Relaxed structures: ZrSi2 on Si(110), with segregated As

The contact is strained to fit the semiconductor's face, in one or more orientations, and the learned potential PET-MAD chose the terminations. DFT then relaxed each cell, with the semiconductor's middle held.

A periodic cell with two interfaces (As4Si170Zr36), relaxed in r2SCAN:
210
Lattice="7.6929 0 0 0 10.8794 0 1.9108 4.5167 47.5404" pbc="T T T"
Si 1.923 2.72 0
Si 5.77 2.72 0
Si 0 4.08 0
Si 3.846 4.08 0
Si 1.923 8.159 0
Si 5.77 8.159 0
Si 0 9.519 0
Si 3.846 9.519 0
Si 1.923 1.36 1.923
Si 5.77 1.36 1.923
Si 3.846 5.44 1.923
Si 7.693 5.44 1.923
Si 1.923 6.8 1.923
Si 5.77 6.8 1.923
Si 3.846 10.879 1.923
Si 7.693 10.879 1.923
Si 1.923 2.72 3.846
Si 5.77 2.72 3.846
Si 3.846 4.08 3.846
Si 7.693 4.08 3.846
Si 1.923 8.159 3.846
Si 5.77 8.159 3.846
Si 3.846 9.519 3.846
Si 7.693 9.519 3.846
Si 1.924 1.349 5.772
Si 5.766 1.349 5.772
Si 3.845 5.445 5.785
Si 7.692 5.45 5.771
Si 1.923 6.809 5.771
Si 5.767 6.809 5.77
Si 3.845 10.865 5.768
Si 7.691 10.868 5.771
Si 1.923 2.724 7.684
Si 5.764 2.724 7.684
Si 3.844 4.072 7.709
Si 7.69 4.062 7.675
Si 1.922 8.148 7.708
Si 5.766 8.148 7.708
Si 3.844 9.529 7.706
Si 7.69 9.527 7.71
Si 7.689 5.346 9.641
Si 1.918 6.701 9.584
Si 5.768 6.701 9.584
Si 3.843 10.961 9.582
Si 7.689 10.974 9.583
Si 1.925 1.448 9.657
Si 5.761 1.448 9.657
Si 3.843 5.348 9.697
Si 1.929 8.183 11.37
Si 5.755 8.183 11.37
Si 3.842 9.522 11.403
Si 7.688 9.495 11.373
Si 1.93 2.676 11.709
Si 5.755 2.676 11.709
Si 7.688 4.104 11.699
Si 3.842 4.111 11.767
Si 7.687 5.878 13.415
Si 1.986 7.354 13.538
Si 5.696 7.354 13.538
Si 3.841 10.497 13.509
As 7.688 10.579 13.466
Si 3.841 5.75 13.582
Si 1.984 12.082 13.618
Si 5.698 12.082 13.618
Si 7.686 3.825 14.582
Si 3.841 4.153 15.459
Zr 1.968 9.61 15.599
Zr 5.712 9.61 15.599
Zr 1.805 5.885 15.804
Zr 5.876 5.886 15.803
Zr 1.881 2.403 16.042
Zr 5.799 2.403 16.043
Si 3.84 7.742 16.467
As 7.687 7.824 16.45
Si 3.84 11.438 16.529
Si 7.686 11.365 16.575
Si 7.686 4.174 16.902
Si 3.839 5.753 17.807
Si 3.839 2.466 18.003
Si 3.84 9.577 17.969
Si 7.686 2.256 18.25
Si 7.686 9.605 18.211
Si 7.686 6 18.352
Zr 1.969 7.761 18.849
Zr 5.709 7.761 18.849
Zr 1.962 11.37 18.91
Zr 5.717 11.37 18.91
Zr 1.901 4.145 18.98
Zr 5.777 4.145 18.98
Si 7.685 4.143 21.047
Si 3.839 7.757 21.004
Si 7.685 7.768 21.013
Si 1.924 9.569 21.028
Si 5.754 9.569 21.028
Si 3.839 11.392 21.029
Si 7.686 11.383 21.022
Si 1.925 2.307 21.065
Si 5.754 2.307 21.065
Si 3.839 4.136 21.059
Si 1.933 5.966 21.05
Si 5.745 5.965 21.05
Zr 3.839 2.314 23.199
Zr 7.685 2.312 23.191
Zr 3.839 5.964 23.194
Zr 7.685 5.963 23.178
Zr 3.839 9.566 23.176
Zr 7.685 9.572 23.166
Si 1.915 4.138 23.946
Si 5.763 4.138 23.946
Si 1.911 7.765 23.948
Si 5.767 7.765 23.948
Si 1.916 11.381 23.94
Si 5.762 11.381 23.94
Si 1.913 5.952 25.511
Si 5.765 5.952 25.511
Si 1.913 9.576 25.508
Si 5.764 9.576 25.508
Si 1.916 13.195 25.51
Si 5.762 13.195 25.51
Zr 3.839 4.13 26.256
Zr 7.685 4.125 26.268
Zr 3.839 7.775 26.263
Zr 7.685 7.777 26.278
Zr 3.839 11.379 26.276
Zr 7.685 11.382 26.282
Si 1.921 4.119 28.393
Si 5.756 4.119 28.393
Si 3.839 5.954 28.4
Si 7.685 5.952 28.413
Si 1.934 7.781 28.406
Si 5.744 7.781 28.406
Si 3.839 9.564 28.45
Si 7.685 9.583 28.441
Si 1.924 11.38 28.424
Si 5.753 11.38 28.424
Si 3.839 13.206 28.424
Si 7.685 13.195 28.435
Zr 1.903 5.957 30.48
Zr 5.774 5.957 30.48
Zr 1.962 13.181 30.544
Zr 5.716 13.181 30.544
Zr 1.969 9.575 30.606
Zr 5.709 9.575 30.606
Si 7.685 7.813 31.099
Si 7.685 4.066 31.2
Si 7.685 11.413 31.227
Si 3.839 4.283 31.466
Si 3.839 11.386 31.489
Si 3.839 7.58 31.641
Si 7.685 5.987 32.551
Si 3.839 13.246 32.926
Si 7.685 13.167 32.87
Si 3.839 9.556 32.997
As 7.685 9.637 32.998
Zr 1.862 4.202 33.413
Zr 5.815 4.202 33.413
Zr 1.799 7.697 33.658
Zr 5.877 7.697 33.658
Si 3.838 5.955 33.927
Zr 1.968 11.421 33.861
Zr 5.709 11.421 33.861
Si 7.685 5.638 34.873
Si 1.979 13.888 35.84
Si 5.695 13.887 35.84
Si 3.838 7.553 35.864
Si 1.984 9.165 35.921
Si 5.691 9.164 35.921
Si 7.684 7.69 36.043
Si 3.837 12.302 35.951
As 7.684 12.382 35.993
Si 1.925 4.482 37.75
Si 5.748 4.482 37.75
Si 3.837 5.921 37.691
Si 7.683 5.91 37.76
Si 1.926 9.987 38.091
Si 5.748 9.987 38.091
Si 3.837 11.328 38.059
Si 7.683 11.298 38.087
Si 3.836 7.152 39.767
Si 7.682 7.15 39.819
Si 1.919 14.13 39.803
Si 5.753 14.13 39.803
Si 1.911 8.507 39.879
Si 5.761 8.507 39.879
Si 3.836 12.762 39.882
Si 7.682 12.775 39.879
Si 1.915 4.526 41.776
Si 5.755 4.526 41.776
Si 3.835 5.875 41.757
Si 7.682 5.861 41.782
Si 1.913 9.947 41.761
Si 5.757 9.947 41.761
Si 3.835 11.33 41.761
Si 7.682 11.329 41.757
Si 3.834 7.236 43.694
Si 7.681 7.236 43.694
Si 1.911 8.596 43.694
Si 5.757 8.596 43.694
Si 3.834 12.676 43.694
Si 7.681 12.676 43.694
Si 1.911 14.036 43.694
Si 5.757 14.036 43.694
Si 1.911 4.517 45.617
Si 5.757 4.517 45.617
Si 3.834 5.877 45.617
Si 7.681 5.877 45.617
Si 1.911 9.956 45.617
Si 5.757 9.956 45.617
Si 3.834 11.316 45.617
Si 7.681 11.316 45.617

A periodic cell with two interfaces (As4Si144Zr24), relaxed in r2SCAN:
172
Lattice="7.6929 0 0 0 10.8794 0 -3.5534 -1.8337 38.9806" pbc="T T T"
Si 1.923 2.72 0
Si 5.77 2.72 0
Si 0 4.08 0
Si 3.846 4.08 0
Si 1.923 8.159 0
Si 5.77 8.159 0
Si 0 9.519 0
Si 3.846 9.519 0
Si 0 0 1.923
Si 3.846 0 1.923
Si 1.923 1.36 1.923
Si 5.77 1.36 1.923
Si 0 5.44 1.923
Si 3.846 5.44 1.923
Si 1.923 6.8 1.923
Si 5.77 6.8 1.923
Si 1.923 2.72 3.846
Si 5.77 2.72 3.846
Si 0 4.08 3.846
Si 3.846 4.08 3.846
Si 1.923 8.159 3.846
Si 5.77 8.159 3.846
Si 0 9.519 3.846
Si 3.846 9.519 3.846
Si 5.776 1.318 5.732
Si 3.831 5.472 5.736
Si 0.011 -0.044 5.786
Si 3.823 -0.022 5.785
Si 1.904 1.366 5.794
Si -0.012 5.458 5.774
Si 1.906 6.81 5.805
Si 5.76 6.807 5.765
Si 5.77 2.775 7.548
Si 3.848 4.088 7.606
Si 1.888 2.808 7.673
Si -0.039 4.158 7.733
Si 5.756 8.094 7.734
Si -0.002 9.449 7.717
Si 3.809 9.428 7.684
Si 1.903 8.068 7.831
Si 5.709 1.352 9.347
Si 3.764 0.081 9.425
Si -0.02 0.123 9.453
Si 1.879 1.462 9.575
Si 3.873 5.272 9.606
Si 1.948 6.568 9.738
Si 5.689 6.808 9.728
Si -0.083 5.382 9.799
Si 5.668 2.429 11.372
Si 5.635 8.582 11.391
Si -0.206 10.018 11.528
Si -0.055 3.791 11.603
Si 3.807 3.931 11.551
Si 3.822 -0.42 11.669
Si 1.932 2.424 11.742
As 2.42 6.96 12.11
Si 1.811 9.216 12.345
As 6.27 7.248 13.282
Si 6.249 0.061 13.351
Si 6.214 3.797 13.487
Zr 4.205 1.82 13.59
Zr 4.191 5.556 13.775
Zr 4.176 9.046 13.842
Zr 1.113 0.03 14.508
Zr 1.083 3.649 14.469
Zr 1.095 7.366 14.536
Si -0.954 1.86 14.963
Si -0.99 9.152 15.044
Si -0.917 5.455 15.152
Si 3.812 3.659 15.635
Si 3.825 0.063 15.667
Si 3.785 7.289 15.78
Si 2.317 1.864 16.041
Si 2.303 5.472 16.034
Si 2.335 9.13 16.114
Si -0.505 0.054 16.788
Si -0.487 3.65 16.802
Si -0.54 7.318 16.815
Zr 5.069 1.863 17.271
Zr 5.067 5.471 17.308
Zr 5.055 9.134 17.309
Zr 2.002 0.064 18.079
Zr 2.011 3.669 18.067
Zr 1.983 7.291 18.069
Si -0.095 1.866 18.599
Si -0.09 5.471 18.613
Si -0.094 9.127 18.602
Si 4.728 0.06 19.297
Si 4.732 3.662 19.298
Si 4.729 7.301 19.3
Si 3.238 1.855 19.674
Si 3.239 5.483 19.664
Si 3.238 9.125 19.671
Si 0.369 0.049 20.37
Si 0.38 3.665 20.354
Si 0.361 7.31 20.36
Zr -1.733 1.861 20.9
Zr -1.707 5.472 20.902
Zr -1.726 9.13 20.886
Zr 2.903 0.05 21.699
Zr 2.912 3.655 21.66
Zr 2.909 7.315 21.66
Si 0.818 5.501 22.15
Si 0.767 1.84 22.163
Si 0.781 9.12 22.177
Si -2.039 0.046 22.926
Si -2.025 3.657 22.937
Si -2.051 7.316 22.853
Si 4.195 5.476 23.191
Si 4.164 1.841 23.337
Si 4.142 9.125 23.299
Si 1.202 3.643 23.82
Si 1.278 7.338 23.926
Si 1.237 0.042 24.004
Zr -0.811 5.552 24.432
Zr -0.794 1.835 24.497
Zr -0.83 9.095 24.455
Zr 3.802 7.229 25.129
Zr 3.789 3.737 25.194
Zr 3.778 0 25.38
Si 1.763 1.986 25.488
Si 1.726 9.125 25.619
As 1.71 5.43 25.686
Si -1.518 7.395 26.624
As -2.13 5.139 26.864
Si -1.644 0.601 27.235
Si 4.174 8.645 27.3
Si 0.343 1.969 27.374
Si 4.178 2.113 27.42
Si 0.501 8.197 27.445
Si 2.314 0.612 27.602
Si 2.35 6.756 27.58
Si 0.373 3.557 29.18
Si -1.656 4.745 29.238
Si 2.295 4.984 29.249
Si -1.59 -0.364 29.402
Si 4.112 3.448 29.369
Si 4.218 9.132 29.549
Si 0.311 9.177 29.522
Si 2.274 -0.472 29.624
Si -1.611 6.242 31.147
Si 0.333 2.33 31.245
Si 2.229 6.268 31.246
Si -1.595 0.98 31.306
Si 0.294 7.623 31.261
Si 4.176 7.602 31.293
Si 2.217 0.946 31.429
Si 4.138 2.261 31.37
Si -1.611 -0.464 33.185
Si 2.211 -0.513 33.246
Si 0.304 3.627 33.206
Si 4.155 3.641 33.243
Si -1.613 4.98 33.173
Si 2.225 4.977 33.213
Si 0.282 9.006 33.194
Si 4.163 9.026 33.195
Si -1.63 0.886 35.134
Si 2.216 0.886 35.134
Si 0.293 2.246 35.134
Si 4.139 2.246 35.134
Si -1.63 6.326 35.134
Si 2.216 6.326 35.134
Si 0.293 7.686 35.134
Si 4.139 7.686 35.134
Si -1.63 -0.474 37.057
Si 2.216 -0.474 37.057
Si 0.293 3.606 37.057
Si 4.139 3.606 37.057
Si -1.63 4.966 37.057
Si 2.216 4.966 37.057
Si 0.293 9.046 37.057
Si 4.139 9.046 37.057

A periodic cell with two interfaces (As4Si146Zr24), relaxed in r2SCAN:
174
Lattice="0 5.4397 0 -15.3857 0 0 -0.0896 2.6587 39.9082" pbc="T T T"
Si -13.462 2.72 0
Si -9.616 2.72 0
Si -5.77 2.72 0
Si -1.923 2.72 0
Si -11.539 4.08 0
Si -7.693 4.08 0
Si -3.846 4.08 0
Si 0 4.08 0
Si -13.462 1.36 1.923
Si -9.616 1.36 1.923
Si -5.77 1.36 1.923
Si -1.923 1.36 1.923
Si -15.386 5.44 1.923
Si -11.539 5.44 1.923
Si -7.693 5.44 1.923
Si -3.846 5.44 1.923
Si -13.463 2.72 3.846
Si -9.616 2.72 3.846
Si -5.77 2.72 3.846
Si -1.923 2.72 3.846
Si -15.386 4.08 3.846
Si -11.539 4.08 3.846
Si -7.693 4.08 3.846
Si -3.846 4.08 3.846
Si -9.623 1.347 5.761
Si -5.768 1.346 5.758
Si -13.465 1.376 5.775
Si -1.927 1.375 5.773
Si -11.542 5.443 5.767
Si -7.696 5.433 5.76
Si -3.848 5.443 5.765
Si -15.389 5.459 5.794
Si -7.696 4.007 7.625
Si -9.621 2.687 7.69
Si -5.773 2.686 7.684
Si -13.469 2.778 7.672
Si -1.93 2.777 7.669
Si -15.394 4.123 7.748
Si -11.517 4.084 7.691
Si -3.88 4.085 7.687
Si -7.695 5.293 9.541
Si -9.53 1.314 9.605
Si -5.867 1.32 9.599
Si -13.477 1.434 9.57
Si -1.929 1.436 9.569
Si -11.54 5.521 9.553
Si -3.861 5.517 9.552
Si -15.396 5.444 9.731
As -11.681 4.344 11.621
As -3.728 4.34 11.62
Si -8.885 2.206 11.683
Si -6.487 2.223 11.681
Si -13.312 2.392 11.705
Si -2.082 2.393 11.706
Si -7.711 4.323 11.704
Si -14.144 4.634 11.762
Si -1.269 4.641 11.757
Zr -10.238 3.414 13.729
Zr -5.181 3.414 13.727
Zr -12.857 6.011 13.745
Zr -2.553 6.009 13.75
Zr -15.401 3.319 13.756
Zr -7.705 6.17 13.769
Si -12.815 3.311 14.538
Si -2.58 3.322 14.533
Si -15.392 6.057 14.523
Si -10.279 6.126 14.479
Si -5.14 6.123 14.476
Si -7.715 3.42 14.55
Si -9.002 1.998 16.038
Si -11.544 4.743 16.023
Si -6.413 4.747 16.033
Si -1.298 4.739 16.049
Si -14.122 2.008 16.055
Si -3.865 2.006 16.052
Zr -6.429 2 16.848
Zr -3.861 4.739 16.849
Zr -11.555 2.003 16.854
Zr -1.29 2.014 16.855
Zr -14.112 4.74 16.861
Zr -8.991 4.731 16.85
Si -15.396 3.37 18.98
Si -12.834 3.379 18.993
Si -10.272 3.372 18.977
Si -7.708 3.378 18.987
Si -5.146 3.379 18.971
Si -2.573 3.37 18.991
Si -15.396 6.102 18.994
Si -12.833 6.091 18.982
Si -10.272 6.097 18.992
Si -7.708 6.094 18.974
Si -5.14 6.097 18.978
Si -2.578 6.091 18.985
Zr -14.114 2.017 21.131
Zr -8.992 2.01 21.108
Zr -3.857 2.009 21.106
Zr -11.556 4.74 21.125
Zr -6.428 4.742 21.109
Zr -1.292 4.747 21.118
Si -11.556 1.999 21.948
Si -6.421 2.018 21.91
Si -1.307 2.005 21.921
Si -3.854 4.735 21.913
Si -14.109 4.751 21.946
Si -8.984 4.752 21.904
Si -15.388 3.314 23.419
Si -10.291 3.447 23.424
Si -5.14 3.421 23.445
Si -7.708 6.137 23.445
Si -12.828 6.083 23.501
Si -2.577 6.07 23.473
Zr -2.548 3.317 24.239
Zr -12.856 3.353 24.245
Zr -7.707 3.435 24.204
Zr -15.421 6.018 24.238
Zr -10.235 6.18 24.236
Zr -5.153 6.179 24.177
Si -8.891 2.112 26.232
Si -6.386 2.125 26.154
Si -5.569 4.365 26.234
As -11.418 2.361 26.335
Si -4.02 2.424 26.324
Si -0.223 2.396 26.288
Si -9.822 4.324 26.276
As -14.239 4.501 26.324
Si -1.359 4.539 26.328
Si -7.775 6.729 28.245
Si -9.679 5.282 28.413
Si -5.817 5.333 28.364
Si -1.943 5.424 28.423
Si -13.651 5.483 28.423
Si -11.599 6.656 28.408
Si -3.908 6.732 28.379
Si -0.129 6.903 28.462
Si -7.764 2.617 30.222
Si -11.649 2.647 30.283
Si -3.913 2.655 30.293
Si -13.547 4.048 30.295
Si -9.695 3.951 30.313
Si -5.851 3.986 30.278
Si -2.022 4.053 30.325
Si -0.095 2.743 30.381
Si -13.542 5.394 32.226
Si -9.701 5.359 32.206
Si -5.852 5.356 32.2
Si -2.021 5.404 32.238
Si -11.621 6.735 32.215
Si -7.773 6.711 32.169
Si -3.943 6.745 32.22
Si -0.085 6.746 32.238
Si -7.779 2.642 34.11
Si -11.619 2.659 34.137
Si -3.942 2.661 34.142
Si -13.546 4.016 34.138
Si -9.697 4.016 34.139
Si -5.863 4.017 34.137
Si -2.015 4.019 34.141
Si -0.087 2.665 34.152
Si -13.552 5.379 36.062
Si -9.706 5.379 36.062
Si -5.859 5.379 36.062
Si -2.013 5.379 36.062
Si -11.629 6.739 36.062
Si -7.782 6.739 36.062
Si -3.936 6.739 36.062
Si -0.09 6.739 36.062
Si -11.629 2.659 37.985
Si -7.782 2.659 37.985
Si -3.936 2.659 37.985
Si -0.09 2.659 37.985
Si -13.552 4.019 37.985
Si -9.706 4.019 37.985
Si -5.859 4.019 37.985
Si -2.013 4.019 37.985

A periodic cell with two interfaces (As4Si154Zr28), relaxed in r2SCAN:
186
Lattice="7.6929 5.4397 0 -7.6929 5.4397 0 -2.893 0.1573 42.2173" pbc="T T T"
Si -1.923 2.72 0
Si 1.923 2.72 0
Si -3.846 4.08 0
Si 0 4.08 0
Si 3.846 4.08 0
Si -1.923 8.159 0
Si 1.923 8.159 0
Si 0 9.519 0
Si -1.923 1.36 1.923
Si -7.693 5.44 1.923
Si -3.846 5.44 1.923
Si 0 5.44 1.923
Si 3.846 5.44 1.923
Si -5.77 6.8 1.923
Si -1.923 6.8 1.923
Si 1.923 6.8 1.923
Si -1.923 2.72 3.846
Si 1.923 2.72 3.846
Si -3.846 4.08 3.846
Si 0 4.08 3.846
Si 3.846 4.08 3.846
Si -1.923 8.159 3.846
Si 1.923 8.159 3.846
Si 0 9.519 3.846
Si 1.919 6.787 5.738
Si -1.94 1.351 5.755
Si -7.716 5.427 5.798
Si -3.84 5.434 5.791
Si -0.006 5.435 5.766
Si 3.846 5.42 5.778
Si -5.774 6.774 5.761
Si -1.922 6.805 5.794
Si -0.004 4.005 7.634
Si 1.893 8.247 7.564
Si -1.94 2.699 7.667
Si 1.934 2.675 7.684
Si 3.856 4.028 7.691
Si -3.841 4.1 7.752
Si -1.93 8.101 7.777
Si -0.043 9.544 7.777
As 1.872 6.782 9.387
Si 3.848 5.497 9.516
Si -1.909 1.4 9.611
Si -0.033 5.316 9.553
Si -7.684 5.47 9.737
Si -1.942 6.688 9.717
Si -5.753 6.825 9.655
Si -3.934 5.318 9.812
Si 1.864 2.934 11.425
Si -1.999 2.792 11.519
Si -4.233 3.632 11.559
Si -1.622 8.022 11.643
Si -0.042 4.267 11.714
Si 3.311 4.856 11.694
Si -0.01 9.713 11.794
Zr 1.136 7.082 11.96
As -5.554 7.026 13.398
Si -5.7 3.626 13.469
Si 1.884 5.151 13.605
Zr 4.345 7.027 13.613
Si -1.14 6.989 13.748
Zr -3.342 8.813 13.713
Si -1.162 10.653 13.682
Si -1.167 3.41 13.807
Zr -3.318 5.232 13.772
Si -1.085 1.556 15.415
Si -4.158 3.39 15.447
Si 3.485 5.237 15.443
Zr 1.139 7.065 15.408
Si -1.092 8.88 15.384
Zr 1.122 3.369 15.47
Si -1.085 5.201 15.499
Zr -6.55 5.278 15.453
Si -4.15 7.012 15.522
Zr -3.274 1.579 17.289
Si -5.668 3.408 17.272
Si -1.08 3.382 17.303
Zr -3.269 5.205 17.314
Si 1.981 5.219 17.272
Si -5.688 7.032 17.3
Si -1.069 7.033 17.291
Zr -3.281 8.856 17.278
Si -1.065 10.655 17.295
Si -1.08 1.573 19.11
Si -4.153 3.389 19.119
Zr 1.12 3.406 19.106
Zr -6.563 5.21 19.119
Si -1.075 5.213 19.114
Si 3.514 5.211 19.101
Si -4.162 7.03 19.122
Zr 1.122 7.028 19.093
Si -1.079 8.845 19.104
Zr -3.271 1.572 20.932
Si -5.678 3.386 20.937
Si -1.082 3.401 20.941
Zr -3.27 5.214 20.944
Si 2.007 5.211 20.933
Si -5.689 7.037 20.939
Si -1.081 7.025 20.936
Zr -3.271 8.845 20.934
Si -1.077 10.647 20.935
Si -1.079 1.587 22.774
Si -4.139 3.387 22.752
Zr 1.119 3.406 22.77
Zr -6.57 5.206 22.755
Si -1.089 5.212 22.784
Si 3.515 5.199 22.761
Si -4.169 7.043 22.771
Zr 1.114 7.012 22.768
Si -1.082 8.827 22.777
Zr -3.271 1.56 24.547
Si -8.765 5.191 24.521
Si -5.664 3.35 24.575
Si -1.085 3.42 24.589
Zr -3.29 5.228 24.579
Si 1.998 5.211 24.612
Si -1.074 7.019 24.612
Si -5.723 7.063 24.587
Zr -3.288 8.847 24.607
Zr -6.559 5.177 26.286
Si -1.111 1.584 26.413
Si -4.144 3.367 26.387
Si 3.498 5.226 26.41
Zr 1.096 3.427 26.498
Si -1.114 5.208 26.526
Si -4.317 7.041 26.488
Zr 1.109 6.998 26.517
Si -1.083 8.806 26.481
Si -8.869 5.272 28.028
Si -1.228 3.283 28.138
Zr -3.375 5.204 28.131
Zr -3.287 8.887 28.204
Zr -3.46 1.527 28.286
Si -5.564 3.374 28.288
Si -1.13 7.077 28.302
As 1.936 5.205 28.558
Si -5.572 7.293 28.57
Si -6.742 5.371 29.049
Si -0.967 3.035 30.545
Si -1.018 8.216 30.513
Si -4.649 2.671 30.657
As -2.941 4.373 30.748
Si 0.989 4.357 30.68
Si -4.85 8.367 30.712
Si -2.891 9.759 30.689
Si -6.678 3.963 30.867
Si -0.948 1.53 32.457
Si -0.997 6.966 32.541
Si -6.748 5.548 32.62
Si 0.954 5.649 32.615
Si 4.826 5.604 32.622
Si -4.842 6.933 32.581
Si -2.911 5.631 32.724
Si 2.907 6.934 32.675
Si -0.954 2.852 34.457
Si 0.941 4.245 34.507
Si -4.828 8.328 34.494
Si -0.97 8.309 34.496
Si -2.88 9.666 34.523
Si -4.819 2.881 34.56
Si -6.748 4.237 34.562
Si -2.883 4.209 34.57
Si -0.972 1.523 36.423
Si 0.948 5.589 36.445
Si 4.801 5.593 36.445
Si -4.816 6.964 36.432
Si -0.965 6.959 36.435
Si -6.743 5.606 36.463
Si -2.886 5.602 36.46
Si 2.873 6.948 36.461
Si -4.816 2.877 38.371
Si -0.97 2.877 38.371
Si -6.739 4.237 38.371
Si -2.893 4.237 38.371
Si 0.953 4.237 38.371
Si -4.816 8.317 38.371
Si -0.97 8.317 38.371
Si -2.893 9.677 38.371
Si -0.97 1.517 40.294
Si -6.739 5.597 40.294
Si -2.893 5.597 40.294
Si 0.953 5.597 40.294
Si 4.8 5.597 40.294
Si -4.816 6.957 40.294
Si -0.97 6.957 40.294
Si 2.877 6.957 40.294
